Relaxed structures from a DFT study of interstitial Mo at the Frank partial of interstitial type in Si (Fd-3m)

They can include metastable forms and reference structures, such as a clean host or a free molecule. Learned potentials proposed many of the starting structures, and made any amorphous part.

The defect in the dipole's cell (MoSi624, charge -1, net moment 1 μB), relaxed in r2SCAN:
625
Lattice="20.0514 -20.3168 -0.0005 20.2121 20.3168 -0.0013 0 0 15.3992" pbc="T T T"
Si 25.362 -12.43 0.019
Si 18.661 -9.759 0.025
Si 14.152 -9.106 0.018
Si 20.905 -9.033 0.038
Si 28.304 2.846 0.03
Si 30.065 4.496 0.021
Si 25.609 6.82 0.048
Si 30.042 6.803 -0.001
Si 18.814 9.019 0.033
Si 25.6 9.21 0.012
Si 21.063 9.77 0.015
Si 14.325 12.404 0.016
Si 25.375 -10.094 0.052
Si 27.661 -9.58 0.092
Si 27.655 -7.21 0.098
Si 14.153 -6.728 0.05
Si 20.918 -6.689 0.072
Si 29.938 -6.709 0.128
Si 23.191 -6.038 0.082
Si 16.39 -5.878 0.068
Si 23.224 -3.674 0.112
Si 16.4 -3.504 0.114
Si 25.508 -3.032 0.119
Si 11.804 -2.799 0.123
Si 18.68 -2.736 0.116
Si 21.104 2.746 0.107
Si 23.403 3.514 0.086
Si 16.484 3.599 0.128
Si 23.386 5.906 0.054
Si 16.524 5.975 0.09
Si 9.794 6.533 0.125
Si 18.805 6.666 0.069
Si 12.063 7.108 0.109
Si 12.057 9.483 0.089
Si 14.331 10.054 0.052
Si 29.972 -4.367 0.175
Si 25.395 -0.641 0.192
Si 18.737 -0.364 0.175
Si 27.647 -0.183 0.233
Si 21.018 0.371 0.164
Si 14.194 2.884 0.159
Si 9.77 4.141 0.174
Si 14.187 0.468 0.273
Si 11.919 -0.294 0.427
Si 31.439 1.584 1.432
Si 8.266 -1.33 1.474
Si 5.976 -1.132 1.603
Si 33.543 -1.08 1.605
Si 35.683 -1.905 1.736
Si 5.927 1.127 1.66
Si 33.681 1.188 1.661
Si 22.028 18.35 1.741
Si 19.724 -19.149 1.779
Si 8.492 -3.618 1.849
Si 3.812 1.945 1.752
Si 37.799 1.99 1.778
Si 22.106 16.009 1.841
Si 19.873 19.156 1.762
Si 24.119 -16.077 1.879
Si 17.582 -15.984 1.869
Si 19.773 -15.205 1.876
Si 26.452 -13.28 1.943
Si 13.134 -13.116 1.895
Si 19.771 -12.874 1.911
Si 15.31 -12.179 1.91
Si 22.004 -12.159 1.925
Si 15.301 -9.83 1.939
Si 10.821 -9.518 1.912
Si 10.859 -7.149 1.902
Si 6.369 -4.742 1.851
Si 33.289 -4.692 1.868
Si 35.586 -4.221 1.871
Si 26.909 3.555 1.914
Si 31.27 3.844 1.897
Si 6.366 4.716 1.903
Si 33.381 4.89 1.884
Si 26.787 6.026 1.943
Si 28.849 7.314 1.927
Si 22.216 9.028 1.942
Si 28.887 9.675 1.923
Si 24.437 9.905 1.931
Si 17.697 12.159 1.915
Si 24.429 12.262 1.895
Si 19.932 12.885 1.899
Si 13.24 13.281 1.931
Si 26.606 13.254 1.877
Si 19.912 15.218 1.859
Si 28.755 -10.484 2.021
Si 22.022 -9.826 1.96
Si 24.298 -9.215 1.978
Si 17.527 -8.999 1.954
Si 31.019 -7.584 2.036
Si 24.317 -6.855 2.006
Si 17.536 -6.642 1.989
Si 26.6 -6.255 2.022
Si 12.988 -6.004 1.98
Si 19.797 -5.884 2.001
Si 26.644 -3.851 2.05
Si 12.975 -3.576 2.039
Si 19.831 -3.521 2.035
Si 22.121 -2.808 2.041
Si 15.241 -2.729 2.046
Si 24.599 2.731 1.993
Si 19.936 3.524 2.028
Si 19.955 5.89 1.995
Si 13.134 6.18 2.037
Si 22.221 6.66 1.975
Si 15.412 6.818 2.013
Si 8.707 7.459 2.036
Si 15.423 9.185 1.977
Si 17.697 9.819 1.955
Si 10.979 10.373 2.028
Si 28.937 -3.264 2.08
Si 22.161 -0.426 2.09
Si 24.437 0.327 2.126
Si 17.592 0.421 2.107
Si 17.638 2.797 2.053
Si 10.809 3.139 2.133
Si 13.094 3.779 2.075
Si 28.951 -0.829 2.239
Si 15.322 -0.339 2.168
Si 10.871 0.708 2.43
Si 8.806 -0.067 3.337
Si 30.896 0.21 3.255
Si 4.987 -1.913 3.552
Si 32.483 -1.532 3.617
Si 7.127 1.59 3.582
Si 34.639 1.971 3.609
Si 20.729 -18.349 3.713
Si 2.823 -1.16 3.66
Si 36.739 -1.134 3.663
Si 2.814 1.15 3.683
Si 36.779 1.181 3.689
Si 18.838 18.361 3.685
Si 20.839 -16.009 3.795
Si 23.056 -15.279 3.808
Si 16.497 -15.207 3.799
Si 23.09 -12.967 3.846
Si 16.457 -12.885 3.829
Si 18.667 -12.092 3.839
Si 11.969 -10.186 3.833
Si 7.564 -7.654 3.815
Si 9.706 -6.504 3.815
Si 5.16 -4.198 3.765
Si 9.72 -4.121 3.798
Si 32.234 -3.844 3.808
Si 7.453 3.866 3.824
Si 30.003 4.248 3.82
Si 34.544 4.268 3.792
Si 30.005 6.631 3.827
Si 32.147 7.773 3.817
Si 25.604 9.18 3.849
Si 27.739 10.306 3.841
Si 21.048 12.111 3.828
Si 23.256 12.93 3.815
Si 16.606 12.966 3.837
Si 16.615 15.285 3.793
Si 23.206 15.251 3.775
Si 18.831 16.016 3.779
Si 25.37 -12.419 3.869
Si 25.385 -10.08 3.9
Si 18.668 -9.752 3.874
Si 27.671 -9.561 3.939
Si 14.134 -9.136 3.866
Si 20.916 -9.016 3.888
Si 27.666 -7.183 3.946
Si 14.145 -6.749 3.899
Si 20.938 -6.666 3.92
Si 23.218 -5.99 3.931
Si 16.382 -5.889 3.917
Si 21.104 2.743 3.95
Si 27.968 2.83 3.923
Si 23.404 3.509 3.921
Si 23.381 5.898 3.899
Si 16.526 5.975 3.941
Si 18.808 6.664 3.92
Si 25.618 6.773 3.869
Si 18.815 9.019 3.883
Si 12.064 9.467 3.941
Si 21.064 9.767 3.866
Si 14.333 10.054 3.898
Si 14.33 12.405 3.855
Si 29.935 -6.622 3.953
Si 29.942 -4.233 3.986
Si 23.266 -3.613 3.961
Si 16.396 -3.512 3.963
Si 25.556 -2.919 3.972
Si 11.802 -2.8 3.974
Si 18.676 -2.739 3.964
Si 18.734 -0.367 4.02
Si 21.014 0.368 4.005
Si 14.197 2.883 4.009
Si 16.49 3.598 3.979
Si 9.77 4.139 4.023
Si 9.795 6.53 3.975
Si 12.066 7.097 3.962
Si 25.598 -0.492 4.054
Si 27.886 0.274 4.105
Si 14.188 0.468 4.121
Si 11.92 -0.295 4.277
Si 8.259 -1.33 5.325
Si 31.342 1.401 5.332
Si 5.968 -1.131 5.457
Si 5.925 1.127 5.517
Si 33.632 1.18 5.502
Si 19.702 -19.15 5.634
Si 35.779 -1.929 5.617
Si 33.672 -1.085 5.565
Si 3.809 1.944 5.613
Si 37.77 1.981 5.632
Si 22.015 18.353 5.595
Si 19.856 19.156 5.618
Si 24.122 -16.078 5.73
Si 17.575 -15.991 5.713
Si 19.768 -15.208 5.723
Si 13.103 -13.168 5.735
Si 10.859 -7.161 5.746
Si 6.364 -4.737 5.702
Si 33.314 -4.722 5.736
Si 35.605 -4.237 5.722
Si 8.489 -3.616 5.699
Si 31.216 3.702 5.716
Si 33.333 4.825 5.715
Si 24.429 12.251 5.741
Si 19.931 12.886 5.75
Si 26.599 13.26 5.728
Si 19.91 15.22 5.71
Si 22.103 16.013 5.693
Si 26.453 -13.278 5.791
Si 19.769 -12.877 5.758
Si 15.286 -12.208 5.753
Si 22.002 -12.158 5.773
Si 15.29 -9.853 5.785
Si 22.023 -9.824 5.808
Si 10.818 -9.534 5.754
Si 24.299 -9.209 5.825
Si 17.518 -9.01 5.8
Si 31.017 -7.566 5.85
Si 17.532 -6.651 5.836
Si 12.986 -6.011 5.826
Si 19.795 -5.886 5.847
Si 6.368 4.717 5.752
Si 19.958 5.888 5.847
Si 26.763 6.044 5.812
Si 22.227 6.654 5.828
Si 28.858 7.262 5.758
Si 22.217 9.023 5.793
Si 15.425 9.186 5.826
Si 28.894 9.639 5.755
Si 17.698 9.819 5.806
Si 24.442 9.887 5.774
Si 17.698 12.158 5.767
Si 13.251 13.26 5.784
Si 28.756 -10.483 5.865
Si 24.318 -6.847 5.852
Si 26.599 -6.242 5.869
Si 26.635 -3.834 5.89
Si 12.974 -3.58 5.887
Si 19.829 -3.523 5.881
Si 28.914 -3.204 5.922
Si 22.118 -2.803 5.886
Si 15.24 -2.731 5.894
Si 22.159 -0.423 5.926
Si 24.432 0.329 5.948
Si 24.53 2.732 5.874
Si 17.645 2.797 5.905
Si 19.948 3.521 5.883
Si 26.792 3.589 5.859
Si 13.096 3.776 5.926
Si 13.137 6.174 5.888
Si 15.413 6.819 5.862
Si 8.708 7.46 5.883
Si 10.977 10.384 5.857
Si 15.322 -0.339 6.017
Si 17.593 0.421 5.955
Si 10.81 3.138 5.982
Si 28.84 -0.747 6.149
Si 10.876 0.708 6.277
Si 8.813 -0.068 7.183
Si 30.813 0.121 7.189
Si 4.974 -1.91 7.405
Si 7.139 1.591 7.428
Si 32.464 -1.559 7.489
Si 2.807 -1.16 7.518
Si 2.794 1.151 7.538
Si 36.732 1.18 7.542
Si 34.573 1.957 7.48
Si 20.704 -18.354 7.57
Si 20.832 -16.013 7.643
Si 16.483 -15.218 7.638
Si 5.155 -4.194 7.617
Si 9.721 -4.122 7.643
Si 36.753 -1.135 7.563
Si 34.526 4.258 7.63
Si 23.203 15.25 7.624
Si 18.832 16.016 7.634
Si 18.848 18.362 7.564
Si 23.05 -15.283 7.656
Si 23.084 -12.972 7.694
Si 16.448 -12.895 7.671
Si 25.365 -12.426 7.715
Si 18.659 -12.1 7.684
Si 11.969 -10.193 7.677
Si 25.379 -10.088 7.746
Si 18.661 -9.76 7.72
Si 14.132 -9.141 7.71
Si 20.908 -9.025 7.734
Si 7.568 -7.662 7.652
Si 14.144 -6.753 7.745
Si 9.707 -6.506 7.657
Si 32.234 -3.87 7.66
Si 7.455 3.868 7.673
Si 29.998 4.206 7.661
Si 30.013 6.603 7.666
Si 25.615 6.784 7.745
Si 32.145 7.763 7.659
Si 18.814 9.02 7.735
Si 25.604 9.185 7.705
Si 21.063 9.768 7.716
Si 14.334 10.05 7.75
Si 27.746 10.296 7.673
Si 21.045 12.113 7.68
Si 14.332 12.398 7.715
Si 23.256 12.927 7.661
Si 16.607 12.963 7.693
Si 16.618 15.281 7.654
Si 27.665 -9.572 7.784
Si 27.657 -7.198 7.786
Si 20.929 -6.675 7.767
Si 29.931 -6.657 7.771
Si 23.206 -6.003 7.779
Si 16.381 -5.892 7.764
Si 29.943 -4.284 7.777
Si 23.247 -3.628 7.808
Si 16.396 -3.514 7.81
Si 25.531 -2.94 7.821
Si 11.803 -2.8 7.821
Si 18.676 -2.741 7.811
Si 21.104 2.742 7.82
Si 27.948 2.8 7.805
Si 23.402 3.513 7.818
Si 16.491 3.6 7.828
Si 23.381 5.9 7.763
Si 16.526 5.977 7.791
Si 9.796 6.531 7.823
Si 18.808 6.665 7.77
Si 12.065 7.102 7.805
Si 12.061 9.474 7.779
Si 25.506 -0.514 7.902
Si 18.736 -0.368 7.867
Si 21.017 0.367 7.852
Si 14.198 2.883 7.859
Si 9.771 4.141 7.872
Si 27.751 0.227 7.989
Si 14.19 0.468 7.971
Si 11.922 -0.295 8.125
Si 8.267 -1.331 9.169
Si 31.262 1.388 9.229
Si 5.977 -1.131 9.3
Si 5.935 1.127 9.359
Si 33.556 1.179 9.387
Si 3.821 1.945 9.45
Si 19.665 -19.15 9.492
Si 6.368 -4.741 9.546
Si 8.492 -3.618 9.546
Si 35.721 -1.92 9.494
Si 33.597 -1.086 9.468
Si 37.719 1.976 9.495
Si 22.101 16.012 9.545
Si 22.008 18.353 9.46
Si 19.846 19.156 9.498
Si 24.12 -16.077 9.578
Si 17.562 -15.996 9.559
Si 19.758 -15.216 9.568
Si 26.451 -13.28 9.64
Si 13.108 -13.157 9.579
Si 19.757 -12.886 9.605
Si 15.29 -12.206 9.597
Si 21.991 -12.172 9.62
Si 15.29 -9.85 9.631
Si 10.823 -9.526 9.597
Si 17.518 -9.012 9.647
Si 10.86 -7.155 9.589
Si 33.305 -4.725 9.598
Si 35.594 -4.234 9.575
Si 31.22 3.715 9.572
Si 6.367 4.717 9.601
Si 33.336 4.832 9.554
Si 28.877 7.276 9.597
Si 22.216 9.027 9.644
Si 28.897 9.648 9.592
Si 24.44 9.897 9.624
Si 17.695 12.161 9.626
Si 24.429 12.256 9.588
Si 19.929 12.888 9.603
Si 13.244 13.257 9.64
Si 26.604 13.255 9.569
Si 19.906 15.222 9.567
Si 28.752 -10.487 9.713
Si 22.008 -9.841 9.656
Si 24.282 -9.236 9.672
Si 31.014 -7.581 9.687
Si 24.292 -6.882 9.698
Si 17.529 -6.652 9.684
Si 26.57 -6.295 9.715
Si 12.988 -6.007 9.672
Si 19.79 -5.892 9.695
Si 26.596 -3.907 9.725
Si 12.976 -3.577 9.734
Si 19.823 -3.527 9.731
Si 28.887 -3.368 9.701
Si 22.111 -2.815 9.74
Si 15.242 -2.73 9.743
Si 19.938 3.523 9.739
Si 19.956 5.889 9.699
Si 26.784 6.046 9.678
Si 13.134 6.182 9.736
Si 22.223 6.66 9.683
Si 15.412 6.821 9.714
Si 8.706 7.458 9.731
Si 15.422 9.189 9.681
Si 17.696 9.821 9.659
Si 10.975 10.374 9.7
Si 22.138 -0.43 9.784
Si 24.403 0.316 9.813
Si 17.595 0.421 9.804
Si 24.577 2.724 9.762
Si 17.639 2.797 9.757
Si 10.81 3.14 9.831
Si 26.87 3.589 9.769
Si 13.095 3.78 9.774
Si 28.73 -1.003 9.861
Si 15.324 -0.339 9.867
Si 10.875 0.708 10.127
Si 30.539 0.002 10.946
Si 8.812 -0.069 11.032
Si 4.995 -1.916 11.249
Si 7.138 1.591 11.279
Si 20.728 -18.351 11.396
Si 32.336 -1.518 11.387
Si 2.834 -1.161 11.36
Si 36.682 -1.132 11.446
Si 2.814 1.15 11.372
Si 36.666 1.185 11.412
Si 34.492 1.974 11.365
Si 18.797 18.37 11.43
Si 20.829 -16.012 11.489
Si 23.047 -15.284 11.505
Si 16.483 -15.217 11.485
Si 23.08 -12.975 11.543
Si 16.442 -12.893 11.522
Si 18.653 -12.106 11.533
Si 11.994 -10.133 11.526
Si 7.57 -7.659 11.497
Si 9.71 -6.506 11.506
Si 5.162 -4.201 11.464
Si 9.723 -4.123 11.492
Si 32.218 -3.855 11.516
Si 7.454 3.868 11.523
Si 34.521 4.276 11.479
Si 30.14 4.443 11.534
Si 30.089 6.767 11.519
Si 32.209 7.848 11.513
Si 27.749 10.3 11.517
Si 21.048 12.113 11.528
Si 23.259 12.927 11.511
Si 16.598 12.973 11.548
Si 23.207 15.249 11.472
Si 16.602 15.293 11.515
Si 18.819 16.022 11.488
Si 25.361 -12.432 11.565
Si 25.372 -10.097 11.596
Si 18.651 -9.768 11.57
Si 27.66 -9.586 11.635
Si 14.154 -9.109 11.56
Si 20.896 -9.043 11.584
Si 27.648 -7.217 11.637
Si 14.154 -6.731 11.595
Si 20.908 -6.699 11.617
Si 29.929 -6.696 11.615
Si 23.181 -6.051 11.63
Si 16.389 -5.88 11.614
Si 29.943 -4.345 11.614
Si 23.385 5.904 11.612
Si 16.524 5.976 11.641
Si 18.805 6.666 11.62
Si 25.617 6.797 11.594
Si 18.814 9.02 11.585
Si 25.604 9.194 11.55
Si 12.057 9.482 11.633
Si 21.063 9.769 11.566
Si 14.329 10.058 11.605
Si 14.322 12.409 11.577
Si 23.211 -3.689 11.659
Si 16.4 -3.506 11.661
Si 25.487 -3.034 11.67
Si 11.805 -2.799 11.67
Si 18.679 -2.737 11.663
Si 18.732 -0.366 11.722
Si 21.009 0.37 11.707
Si 21.104 2.744 11.668
Si 14.194 2.885 11.709
Si 23.404 3.515 11.668
Si 16.485 3.599 11.679
Si 9.771 4.142 11.722
Si 9.794 6.533 11.673
Si 12.063 7.108 11.657
Si 25.393 -0.637 11.756
Si 14.19 0.469 11.821
Si 28.187 3.148 11.751
Si 27.692 -0.53 11.894
Si 11.922 -0.294 11.975
Si 29.243 1.121 12.627
Si 8.271 -1.332 13.022
Si 5.981 -1.133 13.151
Si 5.931 1.126 13.209
Si 19.707 -19.148 13.311
Si 33.556 1.175 13.313
Si 3.817 1.945 13.299
Si 37.775 1.985 13.3
Si 22.03 18.35 13.293
Si 19.876 19.157 13.321
Si 24.119 -16.077 13.427
Si 17.563 -15.99 13.409
Si 19.758 -15.213 13.418
Si 13.154 -13.064 13.449
Si 10.862 -7.146 13.444
Si 6.371 -4.746 13.397
Si 35.568 -4.21 13.431
Si 8.495 -3.62 13.396
Si 35.588 -1.885 13.366
Si 33.41 -1.08 13.408
Si 33.448 4.954 13.434
Si 28.896 9.677 13.447
Si 24.432 12.256 13.439
Si 19.931 12.886 13.449
Si 26.61 13.249 13.421
Si 19.909 15.22 13.41
Si 22.104 16.009 13.392
Si 26.45 -13.279 13.491
Si 19.756 -12.885 13.456
Si 15.328 -12.156 13.459
Si 21.99 -12.175 13.471
Si 15.309 -9.812 13.487
Si 22.003 -9.847 13.507
Si 10.829 -9.512 13.452
Si 24.278 -9.248 13.526
Si 17.533 -8.993 13.501
Si 17.537 -6.638 13.537
Si 12.991 -6.001 13.525
Si 19.796 -5.886 13.548
Si 33.276 -4.689 13.473
Si 31.312 4.035 13.503
Si 6.366 4.717 13.451
Si 19.955 5.89 13.547
Si 26.777 6.099 13.536
Si 22.222 6.663 13.529
Si 28.878 7.318 13.453
Si 22.218 9.029 13.493
Si 15.421 9.186 13.529
Si 17.695 9.82 13.506
Si 24.442 9.898 13.475
Si 17.696 12.16 13.47
Si 13.231 13.284 13.501
Si 28.752 -10.486 13.568
Si 31.006 -7.569 13.559
Si 24.285 -6.899 13.552
Si 26.562 -6.316 13.569
Si 26.608 -3.935 13.583
Si 12.976 -3.574 13.586
Si 28.942 -3.573 13.629
Si 19.827 -3.523 13.584
Si 22.116 -2.818 13.589
Si 15.243 -2.728 13.594
Si 22.138 -0.429 13.636
Si 24.615 2.744 13.584
Si 17.637 2.797 13.605
Si 19.934 3.524 13.584
Si 26.899 3.686 13.648
Si 13.093 3.781 13.625
Si 13.132 6.183 13.587
Si 15.41 6.82 13.563
Si 8.706 7.458 13.584
Si 10.972 10.384 13.561
Si 15.323 -0.337 13.719
Si 24.402 0.327 13.655
Si 17.594 0.422 13.658
Si 10.808 3.14 13.682
Si 28.828 -1.285 13.796
Si 31.415 1.785 13.888
Si 10.874 0.709 13.978
Si 8.811 -0.068 14.884
Si 4.993 -1.916 15.098
Mo 29.816 0.545 15.144
Si 7.134 1.591 15.129
Si 20.721 -18.349 15.246
Si 31.966 -1.341 15.246
Si 2.831 -1.16 15.207
Si 36.746 -1.132 15.232
Si 2.808 1.151 15.223
Si 36.817 1.182 15.234
Si 34.686 1.98 15.174
Si 18.841 18.358 15.242
Si 20.83 -16.01 15.339
Si 5.163 -4.202 15.313
Si 9.722 -4.122 15.346
Si 23.209 15.248 15.321
Si 16.605 15.292 15.349
Si 18.826 16.014 15.331
Si 23.049 -15.283 15.356
Si 16.506 -15.202 15.351
Si 23.082 -12.973 15.394
Si 16.46 -12.88 15.381
Si 18.667 -12.096 15.389
Si 11.989 -10.131 15.386
Si 7.571 -7.657 15.357
Si 9.711 -6.505 15.362
Si 32.199 -3.728 15.371
Si 7.453 3.868 15.373
Si 34.559 4.278 15.354
Si 32.19 7.851 15.377
Si 27.75 10.303 15.382
Si 21.049 12.113 15.376
Si 23.26 12.926 15.361
Si 16.6 12.972 15.389
